Relaxed structures from a DFT study of the aqueous cleavage of the Si-O bond of Si(OH)3-OSO2OH (a cluster model of SiO2 in sulfuric acid) by OH⁻; 3 further explicit waters

They can include metastable forms and fragments. Learned potentials proposed many of the starting structures.

The reactants' complex (11 H, 11 O, 1 S and 1 Si atoms, charge -1, singlet), relaxed in B3LYP-D4 in a continuum of water:
24
pbc="F F F"
O 0.914 -1.99 -0.875
S 0.266 -2.136 0.429
O 1.073 -2.846 1.403
O -1.103 -2.637 0.312
O 0.159 -0.656 1.019
Si -0.967 0.586 0.837
O -1.568 0.551 -0.67
O -2.162 0.406 1.915
O -0.177 1.945 1.222
O -3.103 -2.101 2.144
O 2.235 2.295 0.157
O 2.249 0.253 -1.669
O -0.035 1.36 -2.7
H -2.409 -2.481 1.561
H -1.003 0.858 -1.435
H -2.571 -0.492 2.045
H 0.719 2.117 0.814
H -2.935 -2.481 3.02
H 2.319 1.567 -0.507
H 2.305 3.114 -0.356
H 1.855 -0.595 -1.352
H 3.035 0.012 -2.182
H 0.048 2.326 -2.698
H 0.855 1.024 -2.433

The products' complex (11 H, 11 O, 1 S and 1 Si atoms, charge -1, singlet), relaxed in B3LYP-D4 in a continuum of water:
24
pbc="F F F"
O 1.252 -1.783 -1.594
S -0.04 -1.207 -2.293
O 0.041 0.264 -2.179
O 0.056 -1.667 -3.665
O -1.202 -1.729 -1.569
Si -0.794 1.652 1.153
O -1.582 0.561 2.074
O -1.099 3.132 1.788
O -1.336 1.756 -0.382
O 2.12 1.748 -1.111
O -1.397 -1.992 1.172
O 0.802 1.259 1.168
O 1.308 -1.451 0.942
H 2.975 1.292 -1.143
H -1.555 -0.39 1.797
H -1.004 3.253 2.744
H -0.896 1.191 -1.062
H 1.505 1.181 -1.628
H -1.99 -2.705 1.455
H -1.439 -1.964 0.189
H 1.354 1.529 0.382
H 1.207 -0.484 1.109
H 0.445 -1.825 1.224
H 1.269 -1.62 -0.571

An intermediate (11 H, 11 O, 1 S and 1 Si atoms, charge -1, singlet), relaxed in B3LYP-D4 in a continuum of water:
24
pbc="F F F"
O -2.275 0.954 -0.996
S -1.509 0.679 -2.232
O -2.358 0.599 -3.409
O -0.382 1.61 -2.383
O -0.887 -0.739 -2.045
Si 0.189 -1.307 -0.69
O -0.961 -1.107 0.483
O 0.421 -2.748 -1.471
O 1.303 -0.083 -0.897
O -1.244 2.548 1.026
O 1.367 1.667 1.311
O 1.528 -0.579 2.772
O 1.261 -2.027 0.676
H -1.783 2.331 1.802
H -1.689 -0.52 0.206
H 0.014 -2.798 -2.347
H 1.023 0.589 -1.551
H -1.616 1.996 0.3
H 0.442 2.008 1.261
H 1.45 1.108 0.508
H 0.765 -0.683 3.361
H 1.433 0.328 2.365
H 2.137 -2.354 0.415
H 1.372 -1.471 1.535

An intermediate (11 H, 11 O, 1 S and 1 Si atoms, charge -1, singlet), relaxed in B3LYP-D4 in a continuum of water:
24
pbc="F F F"
O 1.202 -2.008 2.097
S 0.424 -1.086 2.95
O 1.087 0.23 3.064
O 0.1 -1.665 4.251
O -0.916 -0.839 2.219
Si -1.175 -0.134 0.455
O -2.803 -0.245 0.799
O -0.32 1.248 0.876
O -0.277 -1.397 -0.179
O 1.406 2.477 -0.827
O 1.307 -1.333 -2.382
O 0.333 1.038 -2.68
O -1.535 0.441 -1.162
H 2.306 2.224 -0.568
H -2.996 -0.531 1.703
H 0.165 1.166 1.725
H 0.268 -1.857 0.495
H 0.81 2.063 -0.147
H 1.01 -1.986 -3.034
H 0.714 -1.452 -1.594
H 0.813 0.14 -2.708
H 0.88 1.639 -2.064
H -0.519 0.813 -2.074
H -2.282 1.055 -1.214
